Relaxed point defects in Zn2Cd3Mg3S8 (R3m)

Each is one defect in a periodic cell, named by the atoms that it adds and removes. Nearby atoms may have rearranged, and its site needn't be the most stable one. Unless it was free, the lattice is the bulk crystal's, which may come from another functional.

One S vacancy (Cd12Mg12S31Zn8, charge +2), relaxed in r2SCAN+rVV10:
63
Lattice="-7.9961 -4.6166 6.5249 0 9.2331 6.5249 -7.9961 4.6166 -6.5249" pbc="T T T"
Zn -7.998 4.617 -6.502
S -7.997 4.61 -4.146
Zn -11.965 2.317 -3.25
Zn -4.03 2.316 -3.251
Zn -7.999 9.193 -3.25
S -7.997 2.176 -0.851
S -11.993 2.316 -0.942
S -4.002 2.316 -0.942
S -10.111 5.843 -0.854
S -5.882 5.844 -0.855
S -7.996 9.235 -0.94
Cd -11.998 0.011 0.01
Zn -7.997 0.024 0.028
Cd -3.997 0.011 0.01
Cd -9.985 3.476 -0.032
Cd -6.01 3.477 -0.032
Cd -1.997 3.469 0.006
Zn -11.978 6.917 0.029
Cd -7.997 6.921 -0.029
Zn -4.016 6.918 0.03
S -7.997 -0.016 2.368
S -12.002 6.92 2.369
S -3.992 6.92 2.369
S -11.986 -0.076 2.527
S -4.009 -0.075 2.527
S -14.049 3.497 2.527
S -9.948 3.482 2.528
S -6.048 3.483 2.529
S -1.948 3.496 2.526
S -7.998 6.862 2.531
S -10.057 10.407 2.524
S -5.938 10.406 2.525
Zn -7.999 4.61 2.684
Mg -14.001 1.144 3.225
Mg -9.978 1.121 3.216
Mg -6.017 1.122 3.216
Mg -1.993 1.143 3.225
Mg -12.008 4.635 3.22
Mg -3.987 4.635 3.22
Mg -10.028 8.071 3.216
Mg -5.968 8.07 3.216
Mg -7.997 11.543 3.227
Mg -7.998 -2.286 3.277
Mg -13.966 8.055 3.273
Mg -2.029 8.056 3.273
S -7.997 -2.428 5.698
S -10.11 1.254 5.655
S -5.885 1.254 5.654
S -11.967 4.47 5.66
S -4.026 4.47 5.661
S -14.095 8.142 5.694
S -9.857 8.141 5.653
S -6.137 8.138 5.654
S -1.9 8.143 5.693
Cd -6.002 -1.148 6.532
Cd -13.991 5.778 6.53
Cd -2.002 5.779 6.529
Cd -7.998 1.853 6.721
Cd -10.394 6.012 6.718
Cd -5.601 6.009 6.721
S -7.998 2.246 9.126
S -10.045 5.791 9.124
S -5.95 5.79 9.126

One S vacancy (Cd12Mg12S31Zn8, charge -2), relaxed in r2SCAN+rVV10:
63
Lattice="-7.9961 -4.6166 6.5249 0 9.2331 6.5249 -7.9961 4.6166 -6.5249" pbc="T T T"
S -8.001 4.607 -4.137
S -12.024 2.283 -0.937
S -3.985 2.293 -0.916
S -10.085 5.822 -0.87
S -7.978 9.293 -0.928
S -7.934 2.127 -0.833
S -5.807 5.807 -0.841
Cd -9.967 3.423 -0.059
Cd -7.941 6.94 -0.094
Cd -5.997 3.466 0.123
S -7.996 0 2.386
S -10.02 3.452 2.434
S -12.006 6.925 2.386
S -3.999 6.923 2.387
S -8.004 7.007 2.386
S -4.056 -0.024 2.531
S -14.084 3.473 2.549
S -2.01 3.498 2.538
S -10.065 10.454 2.541
S -11.956 -0.081 2.594
S -6.216 3.596 2.646
S -5.905 10.402 2.586
Mg -13.976 1.126 3.25
Mg -2.023 1.148 3.219
Zn -4.039 -2.283 3.254
Mg -9.958 1.178 3.298
Mg -6.058 1.22 3.29
Mg -12.007 4.608 3.268
Mg -4.078 4.631 3.284
Zn -0.045 4.614 3.271
Mg -6.001 8.045 3.295
Mg -10.007 8.092 3.27
Mg -7.974 11.523 3.254
Zn -8.303 4.87 3.424
S -8.035 -2.423 5.679
S -5.932 1.244 5.719
S -9.898 1.38 5.749
S -11.874 4.523 5.707
S -4.068 4.511 5.717
Cd -9.349 5.433 5.713
S -6.16 7.854 5.74
S -14.09 8.14 5.73
S -9.882 8.059 5.705
S -1.937 8.168 5.68
Cd -6.038 -1.119 6.528
Cd -9.977 -1.028 6.522
Zn -11.905 2.346 6.52
Zn -4.005 2.307 6.515
Cd -2.061 5.787 6.525
Zn -7.985 9.131 6.513
Cd -4.126 9.145 6.517
Zn -0.02 9.235 6.52
Cd -7.816 2.87 6.623
Cd -6.453 5.248 6.566
Cd -13.88 5.754 6.571
Cd -11.932 9.184 6.582
S -10.016 5.787 8.847
S -5.947 5.824 9.099
S -8.02 2.21 9.152
Mg -9.996 3.523 9.734
Mg -8.046 6.895 9.734
Mg -6.023 3.474 9.787
Zn -11.87 6.856 9.758

One S vacancy (Cd12Mg12S31Zn8, charge +1, atomic moments summing to 0.4 μB), relaxed in r2SCAN+rVV10:
63
Lattice="-7.9961 -4.6166 6.5249 0 9.2331 6.5249 -7.9961 4.6166 -6.5249" pbc="T T T"
Zn -7.998 4.617 -6.493
S -7.997 4.611 -4.126
S -12.036 2.289 -0.937
S -3.958 2.289 -0.937
S -7.998 9.288 -0.934
S -7.997 2.163 -0.842
S -10.12 5.845 -0.846
S -5.874 5.845 -0.846
Cd -10.014 3.456 -0.051
Cd -5.98 3.457 -0.051
Cd -7.997 6.954 -0.056
S -7.997 -0.021 2.366
S -12.007 6.926 2.366
S -3.988 6.926 2.366
S -11.976 -0.071 2.546
S -4.019 -0.071 2.547
S -14.041 3.507 2.547
S -9.95 3.483 2.515
S -6.047 3.484 2.515
S -1.954 3.507 2.548
S -7.997 6.867 2.51
S -10.062 10.399 2.544
S -5.932 10.399 2.545
Zn -7.999 4.612 2.727
Mg -13.993 1.149 3.232
Mg -9.966 1.127 3.25
Mg -6.029 1.128 3.249
Mg -2.002 1.149 3.232
Mg -10.028 8.06 3.25
Mg -7.997 11.533 3.235
Mg -7.997 -2.304 3.29
Mg -11.998 4.646 3.253
Mg -3.997 4.646 3.253
Mg -13.984 8.067 3.287
Mg -5.967 8.06 3.25
Mg -2.011 8.067 3.287
S -7.998 -2.423 5.72
S -10.031 1.31 5.688
S -5.962 1.309 5.687
S -11.88 4.511 5.693
S -4.116 4.511 5.693
S -9.848 8.035 5.688
S -6.147 8.033 5.689
S -14.091 8.14 5.716
S -1.904 8.14 5.716
Cd -9.966 -1.086 6.547
Cd -6.03 -1.086 6.546
Zn -11.979 2.32 6.524
Zn -4.015 2.32 6.524
Cd -13.923 5.77 6.542
Cd -2.073 5.771 6.542
Cd -11.955 9.185 6.546
Zn -7.997 9.213 6.522
Cd -4.041 9.185 6.547
Cd -7.996 2.527 6.573
Cd -9.81 5.666 6.575
Cd -6.187 5.663 6.576
S -7.997 2.266 9.076
S -10.03 5.784 9.079
S -5.964 5.784 9.079
Zn -7.997 0.002 9.782
Zn -11.991 6.917 9.78
Zn -4.004 6.917 9.78

One S vacancy (Cd12Mg12S31Zn8, charge -1, atomic moments summing to 0.5 μB), relaxed in r2SCAN+rVV10:
63
Lattice="-7.9961 -4.6166 6.5249 0 9.2331 6.5249 -7.9961 4.6166 -6.5249" pbc="T T T"
S -8.003 4.611 -4.134
S -12.025 2.278 -0.932
S -3.98 2.299 -0.934
S -7.979 9.288 -0.924
S -7.969 2.131 -0.826
S -10.104 5.835 -0.843
S -5.832 5.833 -0.832
Zn -0.01 0.001 0.004
Cd -9.985 3.442 -0.02
Cd -7.967 6.943 -0.036
Cd -6.004 3.468 0.075
S -8.001 -0.008 2.381
S -12.01 6.927 2.382
S -3.998 6.926 2.378
S -4.05 -0.038 2.546
S -14.074 3.484 2.541
S -9.982 3.483 2.504
S -1.993 3.506 2.549
S -8.013 6.939 2.478
S -10.07 10.443 2.535
S -11.958 -0.077 2.571
S -6.188 3.574 2.623
S -5.912 10.399 2.566
Mg -13.981 1.133 3.249
Mg -2.018 1.151 3.238
Mg -9.963 1.162 3.296
Mg -6.056 1.195 3.283
Mg -12.018 4.621 3.262
Mg -4.059 4.637 3.278
Zn -0.028 4.635 3.26
Mg -10.023 8.097 3.263
Mg -5.99 8.053 3.29
Mg -7.982 11.527 3.252
Zn -8.181 4.765 3.373
S -8.024 -2.428 5.672
S -5.968 1.287 5.72
S -9.927 1.357 5.74
S -11.835 4.535 5.696
S -4.114 4.522 5.718
S -6.145 7.907 5.734
S -9.856 7.994 5.693
S -14.084 8.138 5.722
S -1.922 8.163 5.672
Cd -9.361 5.408 5.982
Cd -9.97 -1.051 6.533
Cd -6.044 -1.101 6.524
Zn -11.915 2.346 6.516
Zn -4.021 2.318 6.521
Cd -6.446 5.376 6.495
Cd -2.075 5.785 6.519
Zn -7.993 9.14 6.515
Cd -4.086 9.166 6.531
Cd -7.888 2.848 6.552
Cd -13.87 5.757 6.555
Cd -11.917 9.158 6.561
S -10.016 5.781 8.834
S -5.963 5.797 9.041
S -8.007 2.241 9.083
Mg -9.995 3.515 9.735
Zn -11.886 6.863 9.74
Mg -8.043 6.89 9.734
Mg -6.017 3.468 9.795
Zn -4.047 6.931 9.772

One Mg vacancy (Cd12Mg11S32Zn8, charge -2), relaxed in r2SCAN+rVV10:
63
Lattice="-7.9961 -4.6166 6.5249 0 9.2331 6.5249 -7.9961 4.6166 -6.5249" pbc="T T T"
S -8.002 4.595 -4.15
Mg -6.011 5.754 -3.279
S -11.993 2.313 -0.959
S -3.983 2.322 -0.94
S -5.891 5.847 -0.859
S -10.084 5.861 -0.853
S -7.98 9.23 -0.936
S -8.008 2.187 -0.83
Cd -9.975 3.498 0.003
Cd -6.008 3.484 0.005
Cd -7.966 6.931 0.139
Zn -3.987 6.921 0.084
Cd -5.974 10.371 0.141
S -7.99 -0.013 2.39
S -11.992 6.926 2.372
S -3.995 6.917 2.355
S -11.995 -0.056 2.527
S -3.993 -0.073 2.511
S -14.056 3.488 2.524
S -9.96 3.475 2.525
S -6.063 3.478 2.533
S -1.953 3.483 2.546
S -10.038 10.402 2.528
S -7.952 6.863 2.587
S -5.927 10.354 2.592
Mg -9.986 1.139 3.229
Mg -5.995 1.147 3.235
Mg -1.993 1.138 3.239
Mg -11.997 4.622 3.247
Zn -8.018 4.686 3.224
Mg -4.024 4.694 3.215
Mg -9.928 8.03 3.236
Mg -2.084 8.051 3.215
Mg -7.926 11.487 3.239
Zn -4.077 11.509 3.227
Zn -0.013 4.618 3.269
S -6.142 8.175 5.544
S -7.994 4.611 5.582
S -7.996 -2.442 5.685
S -10.089 1.216 5.653
S -5.886 1.224 5.68
S -12.002 4.486 5.669
S -4.017 4.507 5.676
S -14.109 8.116 5.674
S -9.898 8.152 5.69
S -1.914 8.153 5.675
Cd -9.986 -1.129 6.548
Cd -6.01 -1.141 6.526
Cd -8.007 2.312 6.549
Zn -3.985 2.332 6.522
Cd -10.014 5.776 6.531
Cd -2.009 5.781 6.521
Cd -5.997 5.907 6.467
Cd -12.008 9.216 6.531
Zn -7.923 9.192 6.515
Cd -4.106 9.187 6.474
Zn -0.011 9.21 6.524
S -5.937 5.793 9.033
S -7.997 2.247 9.071
S -10.046 5.808 9.059
Mg -5.987 3.456 9.764
Mg -7.993 6.912 9.764
Zn -3.984 6.911 9.751

One Mg vacancy (Cd12Mg11S32Zn8, charge -1, atomic moments summing to 0.7 μB), relaxed in r2SCAN+rVV10:
63
Lattice="-7.9961 -4.6166 6.5249 0 9.2331 6.5249 -7.9961 4.6166 -6.5249" pbc="T T T"
S -7.999 4.593 -4.151
Mg -6.012 5.758 -3.285
S -11.999 2.318 -0.966
S -3.987 2.333 -0.945
S -5.881 5.843 -0.859
S -7.979 9.241 -0.928
S -8.006 2.194 -0.834
S -10.074 5.864 -0.834
Cd -9.983 3.489 0
Cd -6.011 3.485 0.007
Zn -8.004 13.829 0
Cd -7.937 6.945 0.102
Zn -3.976 6.917 0.065
Cd -5.959 10.364 0.14
S -4.013 6.917 2.346
S -7.985 -0.012 2.376
S -11.98 6.931 2.374
S -11.996 -0.054 2.527
S -3.996 -0.075 2.488
S -14.057 3.492 2.528
S -9.958 3.482 2.523
S -6.055 3.473 2.531
S -1.95 3.485 2.549
S -10.029 10.413 2.526
S -7.985 6.819 2.589
S -5.919 10.339 2.609
Mg -9.983 1.136 3.228
Mg -5.995 1.143 3.236
Mg -1.985 1.14 3.236
Mg -12.002 4.627 3.249
Zn -8.004 4.622 3.25
Mg -4.021 4.682 3.215
Mg -2.089 8.065 3.212
Mg -7.924 11.496 3.242
Zn -4.067 11.519 3.224
Zn -0.01 4.623 3.268
Mg -9.954 8.068 3.262
S -8.003 4.604 5.59
S -6.165 8.177 5.565
S -7.995 -2.444 5.683
S -10.083 1.213 5.653
S -5.878 1.221 5.679
S -11.999 4.48 5.671
S -4.013 4.507 5.67
S -14.111 8.106 5.68
S -9.91 8.147 5.699
S -1.911 8.15 5.665
Cd -6.015 -1.141 6.532
Zn -3.989 2.337 6.527
Cd -10.023 5.772 6.54
Cd -2.014 5.785 6.522
Cd -6.002 5.867 6.465
Cd -12.021 9.223 6.533
Zn -7.974 9.218 6.517
Cd -4.07 9.214 6.451
Cd -9.976 -1.13 6.551
Cd -7.999 2.296 6.556
S -5.933 5.803 9.02
S -8.005 2.252 9.074
S -10.049 5.813 9.061
Zn -3.98 6.913 9.747
Mg -5.988 3.46 9.767
Mg -7.993 6.916 9.763

One Cd vacancy (Cd11Mg12S32Zn8, charge -1, atomic moments summing to 0.7 μB), relaxed in r2SCAN+rVV10:
63
Lattice="-7.9961 -4.6166 6.5249 0 9.2331 6.5249 -7.9961 4.6166 -6.5249" pbc="T T T"
S -7.993 4.604 -4.147
Mg -7.995 2.32 -3.269
Zn -12.012 2.318 -3.22
S -12.22 2.439 -0.936
S -3.946 2.351 -0.937
S -5.877 5.825 -0.863
S -10.087 5.853 -0.851
S -8.001 9.25 -0.935
S -8.049 2.207 -0.82
Zn -8.015 0.015 0.032
Cd -3.998 0.015 0.006
Cd -12.041 0.128 -0.025
Cd -10.126 3.476 -0.019
Cd -6.014 3.47 0.02
Cd -7.979 6.923 0.008
S -7.983 0.001 2.395
S -14.07 3.497 2.403
S -11.985 6.928 2.366
S -3.999 6.924 2.366
S -3.986 -0.061 2.515
S -12.002 -0.046 2.513
S -9.96 3.491 2.514
S -6.055 3.463 2.547
S -1.939 3.501 2.539
S -7.994 6.85 2.543
S -5.93 10.422 2.545
S -10.056 10.422 2.559
Zn -11.977 -2.278 3.246
Mg -14.01 1.232 3.19
Mg -9.99 1.151 3.246
Mg -1.983 1.155 3.238
Zn -15.906 4.575 3.228
Mg -12.075 4.594 3.172
Mg -3.997 4.612 3.239
Mg -5.989 8.072 3.243
Mg -7.942 -2.298 3.302
Zn -8.01 4.591 3.255
Mg -10.011 8.067 3.252
Mg -5.979 1.118 3.357
S -8.006 4.57 5.589
S -7.842 -2.425 5.728
S -10.066 1.217 5.686
S -11.981 4.489 5.651
S -4.001 4.482 5.677
S -14.091 8.128 5.673
S -9.922 8.178 5.699
S -6.119 8.159 5.682
S -1.889 8.153 5.677
S -5.834 0.993 5.751
Zn -7.973 -4.58 6.517
Cd -9.834 -1.15 6.539
Cd -7.856 2.192 6.521
Zn -11.973 2.304 6.507
Zn -4.08 2.253 6.486
Cd -13.961 5.774 6.532
Cd -10.003 5.79 6.534
Cd -5.997 5.772 6.515
Cd -2.024 5.784 6.551
S -5.932 5.783 9.032
S -8.001 2.237 9.058
S -10.025 5.819 9.071
Mg -5.99 3.439 9.758
Mg -9.989 3.457 9.757

One Zn vacancy (Cd12Mg12S32Zn7, charge -1, atomic moments summing to 0.7 μB), relaxed in r2SCAN+rVV10:
63
Lattice="-7.9961 -4.6166 6.5249 0 9.2331 6.5249 -7.9961 4.6166 -6.5249" pbc="T T T"
S -7.997 4.605 -4.156
Mg -6.005 5.763 -3.275
S -11.986 2.319 -0.959
S -4.006 2.319 -0.961
S -7.997 9.227 -0.963
S -7.995 2.197 -0.839
S -10.088 5.838 -0.846
S -5.906 5.836 -0.846
Cd -11.99 0.001 0.01
Zn -7.997 0.009 0
Cd -4.003 0.002 0.011
Zn -11.987 6.918 0.002
Zn -4.007 6.918 0.002
Cd -10 10.389 0.012
Cd -5.994 10.39 0.012
Zn -7.997 13.848 0.001
Cd -9.968 3.494 0.088
Cd -6.02 3.492 0.091
Cd -7.996 6.927 0.124
S -7.997 -0.017 2.374
S -11.996 6.92 2.375
S -3.998 6.919 2.375
S -12.007 -0.09 2.531
S -3.987 -0.09 2.531
S -14.066 3.487 2.531
S -1.928 3.487 2.531
S -10.054 10.414 2.533
S -5.94 10.413 2.533
S -10.017 3.439 2.554
S -5.981 3.441 2.556
S -7.997 6.855 2.576
Mg -10.001 1.155 3.234
Mg -5.992 1.157 3.232
Mg -11.986 4.599 3.233
Mg -4.009 4.597 3.231
Mg -9.947 8.046 3.214
Mg -6.046 8.045 3.214
Mg -2.014 8.061 3.231
Mg -1.992 1.147 3.25
Mg -7.996 11.535 3.253
S -7.995 4.616 5.45
S -7.996 -2.438 5.674
S -10.103 1.211 5.682
S -5.891 1.211 5.681
S -12.003 4.492 5.685
S -3.99 4.491 5.684
S -14.1 8.143 5.671
S -1.893 8.143 5.671
S -9.893 8.15 5.675
S -6.1 8.151 5.675
Cd -9.986 -1.141 6.54
Cd -6.007 -1.14 6.539
Cd -7.997 2.355 6.491
Cd -9.97 5.76 6.474
Cd -6.02 5.762 6.475
S -7.997 2.25 9.03
S -10.043 5.788 9.024
S -5.95 5.789 9.024
Zn -7.997 0.006 9.766
Mg -5.983 3.445 9.756
Zn -11.996 6.908 9.757
Mg -7.997 6.928 9.759
Zn -3.996 6.908 9.758

One interstitial S atom (Cd12Mg12S33Zn8, charge -2), loosely relaxed in r2SCAN+rVV10:
65
Lattice="-7.9961 -4.6166 6.5249 0 9.2331 6.5249 -7.9961 4.6166 -6.5249" pbc="T T T"
S -7.956 4.633 -4.161
Mg -7.987 2.327 -3.28
Mg -9.968 5.755 -3.283
S -12.011 2.296 -1.238
S -4.01 2.242 -0.894
S -5.891 5.835 -0.93
S -8.075 9.266 -0.885
S -8.044 2.192 -0.84
S -10.118 5.783 -0.844
Zn -8.029 0.003 -0.004
Cd -6.035 3.486 -0.043
Zn -12.01 6.888 -0.003
Cd -8 6.893 -0.044
Cd -12.011 0.093 0.136
Cd -13.917 3.403 0.162
Cd -10.102 3.402 0.153
S -12.006 2.313 1.828
S -8.057 0.015 2.363
S -12.004 6.852 2.365
S -4.009 6.91 2.351
S -4.008 -0.044 2.515
S -5.954 3.47 2.495
S -2.06 3.473 2.494
S -7.954 6.936 2.492
S -6.006 10.32 2.497
S -10.027 10.386 2.52
S -12.004 -0.522 2.639
S -14.451 3.709 2.669
S -9.556 3.709 2.66
Mg -13.828 1.247 3.081
Mg -10.18 1.249 3.077
Mg -12.002 4.406 3.093
Mg -8.025 -2.289 3.246
Mg -6.044 1.136 3.243
Mg -13.989 8.028 3.237
Mg -10.02 8.029 3.238
Mg -5.982 8.052 3.246
Mg -2.035 8.052 3.247
Mg -4.008 4.629 3.252
Zn -7.729 4.755 3.316
Zn -0.286 4.759 3.32
Zn -4.007 11.226 3.313
S -10.128 1.22 5.593
S -12.005 4.468 5.604
S -7.946 4.647 5.635
S -7.974 -2.425 5.686
S -5.902 1.164 5.682
S -4.011 4.476 5.682
S -6.117 8.138 5.676
S -1.907 8.137 5.676
S -14.089 8.15 5.673
S -9.928 8.152 5.675
Zn -7.992 -4.614 6.522
Cd -9.983 -1.129 6.481
Zn -12.008 2.299 6.477
Cd -8.018 2.277 6.479
Cd -13.974 5.772 6.485
Cd -10.039 5.775 6.485
Cd -5.967 5.792 6.564
Cd -2.059 5.793 6.569
Cd -4.012 9.192 6.563
S -8.06 2.32 9.016
S -10.005 5.703 9.023
S -5.99 5.766 9.04
Zn -4.013 6.905 9.598

One interstitial S atom (Cd12Mg12S33Zn8, charge -1, atomic moments summing to 0.7 μB), loosely relaxed in r2SCAN+rVV10:
65
Lattice="-7.9961 -4.6166 6.5249 0 9.2331 6.5249 -7.9961 4.6166 -6.5249" pbc="T T T"
S -7.954 4.626 -4.155
Mg -9.98 5.727 -3.29
S -12.008 2.28 -1.128
S -4.012 2.247 -0.952
S -10.118 5.795 -0.851
S -5.884 5.831 -0.911
S -8.071 9.244 -0.931
S -8.03 2.177 -0.849
Cd -6.023 3.471 -0.057
Zn -0.003 0 0.004
Cd -7.996 6.891 -0.045
Zn -4.01 6.91 -0.022
Cd -12.004 0.035 0.056
Cd -13.962 3.433 0.103
Cd -10.043 3.434 0.098
S -11.969 2.588 2.014
S -8.057 0.003 2.368
S -12.006 6.907 2.36
S -4.01 6.91 2.362
S -12.009 -0.421 2.549
S -4.01 -0.088 2.524
S -5.942 3.442 2.478
S -2.085 3.44 2.478
S -7.957 6.893 2.49
S -6.01 10.335 2.494
S -10.036 10.388 2.524
S -14.451 3.629 2.618
S -9.558 3.629 2.626
Mg -13.854 1.216 3.137
Mg -10.147 1.2 3.14
Mg -6.035 1.11 3.236
Mg -12.019 4.591 3.22
Mg -9.997 8.04 3.231
Mg -5.987 8.055 3.247
Mg -2.033 8.056 3.247
Mg -7.996 11.556 3.24
Mg -4.012 4.63 3.256
Zn -7.693 4.716 3.293
Zn -0.321 4.705 3.283
Zn -4.017 11.298 3.25
S -10.131 1.213 5.616
S -7.951 4.626 5.598
S -7.985 -2.435 5.676
S -5.898 1.177 5.673
S -12.008 4.481 5.664
S -4.01 4.48 5.683
S -14.108 8.14 5.662
S -9.903 8.14 5.661
S -6.114 8.135 5.677
S -1.904 8.138 5.677
Cd -9.997 -1.148 6.47
Cd -8.017 2.27 6.484
Zn -4.01 2.282 6.511
Cd -14.008 5.775 6.493
Cd -10.012 5.775 6.494
Zn -8.014 9.229 6.529
Cd -5.973 5.789 6.56
Cd -2.049 5.792 6.561
Cd -4.009 9.203 6.558
S -8.061 2.274 9.017
S -10.016 5.721 9.021
S -5.988 5.766 9.047
Zn -4.017 6.876 9.669
Mg -6.02 3.42 9.756
Mg -8.025 6.935 9.766

One interstitial Mg atom (Cd12Mg13S32Zn8, charge +2), relaxed in r2SCAN+rVV10:
65
Lattice="-7.9961 -4.6166 6.5249 0 9.2331 6.5249 -7.9961 4.6166 -6.5249" pbc="T T T"
S -8 4.605 -4.143
Zn -11.879 2.37 -3.347
Mg -6.016 5.753 -3.257
Mg -13.968 1.171 -1.595
S -8.003 2.186 -0.854
S -12.014 2.304 -0.915
S -3.988 2.307 -0.94
S -10.103 5.83 -0.859
S -8.001 9.252 -0.939
S -5.896 5.835 -0.841
Zn -7.978 0.019 -0.011
Cd -3.994 0 0.012
Cd -6.01 3.479 0.011
Zn -11.97 6.931 -0.009
Cd -7.995 6.923 0.014
Zn -4.012 6.916 0.016
Cd -11.81 -0.103 0.148
Cd -9.883 3.533 0.06
Cd -2.079 3.543 0.06
Cd -5.974 10.29 0.057
S -8.011 0.031 2.346
S -11.971 6.884 2.347
S -4.014 6.906 2.372
S -4.005 -0.052 2.529
S -9.934 3.491 2.546
S -6.048 3.497 2.526
S -1.943 3.473 2.542
S -7.988 6.851 2.527
S -10.038 10.398 2.53
S -5.953 10.417 2.543
S -11.997 -0.077 2.599
S -14.053 3.486 2.593
Mg -1.993 1.142 3.243
Mg -6.018 1.168 3.212
Zn -7.98 4.619 3.244
Mg -4 4.616 3.246
Mg -9.991 8.045 3.212
Mg -2.035 8.049 3.218
Mg -5.991 8.063 3.242
Mg -7.996 11.538 3.247
Mg -9.987 1.164 3.254
Mg -11.976 4.605 3.255
Zn -0.023 4.599 3.27
Zn -4.019 11.517 3.268
S -5.888 1.29 5.642
S -8 4.623 5.577
S -9.829 8.113 5.643
S -7.978 -2.412 5.666
S -10.105 1.233 5.674
S -11.989 4.478 5.677
S -3.982 4.491 5.69
S -14.068 8.148 5.666
S -1.911 8.134 5.654
S -6.093 8.161 5.686
Cd -5.975 5.79 6.405
Cd -8.015 2.316 6.527
Cd -10.015 5.762 6.523
Cd -2.012 5.786 6.537
Zn -0.113 9.169 6.603
Cd -6.017 -0.929 6.668
S -8.038 2.202 9.041
S -10.101 5.773 9.04
S -5.967 5.781 9.067
Mg -6.001 3.296 9.659
Mg -8.139 6.994 9.656

One interstitial Cd atom (Cd13Mg12S32Zn8, charge +2), relaxed in r2SCAN+rVV10:
65
Lattice="-7.9961 -4.6166 6.5249 0 9.2331 6.5249 -7.9961 4.6166 -6.5249" pbc="T T T"
S -8.004 4.602 -4.14
Zn -11.858 2.384 -3.355
Mg -6.02 5.751 -3.258
Cd -13.946 1.171 -1.562
S -7.99 2.179 -0.853
S -3.993 2.31 -0.943
S -11.9 2.377 -0.898
S -10.102 5.845 -0.857
S -8.001 9.247 -0.941
S -5.899 5.834 -0.842
Zn -7.988 0.013 -0.007
Cd -3.997 0.004 0.007
Cd -6.006 3.48 0.01
Zn -11.982 6.927 -0.005
Cd -7.993 6.925 0.013
Zn -4.014 6.914 0.014
Cd -11.809 -0.093 0.141
Cd -9.795 3.584 0.105
Cd -2.137 3.589 0.093
Cd -5.963 10.21 0.095
S -8.013 0.024 2.347
S -11.977 6.885 2.349
S -4.02 6.902 2.368
S -4.007 -0.041 2.522
S -6.052 3.5 2.523
S -7.989 6.848 2.524
S -10.032 10.392 2.524
S -12.004 -0.075 2.59
S -14.056 3.479 2.585
S -9.934 3.49 2.573
S -1.943 3.478 2.562
S -5.949 10.412 2.566
Mg -1.994 1.143 3.245
Mg -6.024 1.169 3.204
Zn -7.981 4.619 3.25
Mg -4.004 4.613 3.246
Mg -9.993 8.041 3.205
Mg -2.041 8.048 3.208
Mg -5.994 8.058 3.242
Mg -7.997 11.536 3.248
Mg -9.99 1.154 3.25
Mg -11.986 4.606 3.252
Zn -0.015 4.604 3.268
Zn -4.01 11.522 3.265
S -5.892 1.286 5.632
S -8.008 4.62 5.575
S -9.837 8.116 5.634
S -1.924 8.127 5.643
S -8.077 -2.38 5.693
S -10.105 1.251 5.668
S -11.972 4.467 5.672
S -3.975 4.481 5.683
S -14.089 8.038 5.697
S -6.098 8.173 5.677
Cd -5.971 5.793 6.34
Cd -8.009 2.317 6.529
Cd -10.014 5.77 6.524
Cd -2.011 5.782 6.531
Zn -0.134 9.155 6.609
Cd -6.019 -0.933 6.659
S -8.041 2.205 9.039
S -10.099 5.772 9.037
S -5.962 5.784 8.979
Mg -6.006 3.302 9.666
Mg -8.13 6.984 9.663

One interstitial Zn atom (Cd12Mg12S32Zn9, charge +2), relaxed in r2SCAN+rVV10:
65
Lattice="-7.9961 -4.6166 6.5249 0 9.2331 6.5249 -7.9961 4.6166 -6.5249" pbc="T T T"
S -8.001 4.605 -4.139
Zn -11.88 2.371 -3.347
Mg -6.017 5.755 -3.26
Zn -13.969 1.162 -1.6
S -8.009 2.18 -0.852
S -12.045 2.286 -0.937
S -3.982 2.307 -0.942
S -10.112 5.826 -0.857
S -7.998 9.257 -0.941
S -5.899 5.834 -0.842
Zn -7.989 0.011 -0.004
Cd -3.993 -0.001 0.012
Cd -6.011 3.476 0.008
Zn -11.984 6.927 -0.003
Cd -8 6.923 0.01
Zn -4.013 6.914 0.016
Cd -11.823 -0.095 0.141
Cd -9.887 3.53 0.06
Cd -2.074 3.545 0.058
Cd -5.97 10.286 0.058
S -8.01 0.02 2.352
S -11.979 6.89 2.353
S -4.013 6.907 2.373
S -4.006 -0.049 2.527
S -9.939 3.488 2.544
S -6.049 3.495 2.525
S -1.934 3.474 2.541
S -7.991 6.853 2.525
S -10.037 10.398 2.529
S -5.948 10.423 2.542
S -11.999 -0.073 2.593
S -14.052 3.486 2.587
Mg -1.995 1.142 3.243
Mg -6.021 1.164 3.213
Zn -7.982 4.619 3.24
Mg -3.998 4.614 3.244
Mg -9.995 8.046 3.211
Mg -5.993 8.065 3.242
Mg -2.032 8.053 3.218
Mg -7.997 11.538 3.247
Mg -9.986 1.159 3.251
Mg -11.981 4.609 3.254
Zn -0.013 4.608 3.265
Zn -4.006 11.523 3.264
S -5.893 1.279 5.643
S -8.005 4.62 5.575
S -9.84 8.115 5.642
S -7.95 -2.437 5.66
S -10.1 1.234 5.673
S -11.984 4.48 5.677
S -3.981 4.488 5.692
S -1.91 8.135 5.655
S -14.076 8.18 5.66
S -6.097 8.162 5.689
Cd -5.977 5.788 6.395
Cd -8.01 2.315 6.533
Cd -10.013 5.769 6.53
Cd -2.013 5.788 6.537
Zn -0.111 9.171 6.607
Cd -6.015 -0.946 6.66
S -8.03 2.212 9.044
S -10.088 5.777 9.044
S -5.957 5.787 9.094
Mg -6 3.323 9.677
Mg -8.112 6.982 9.676
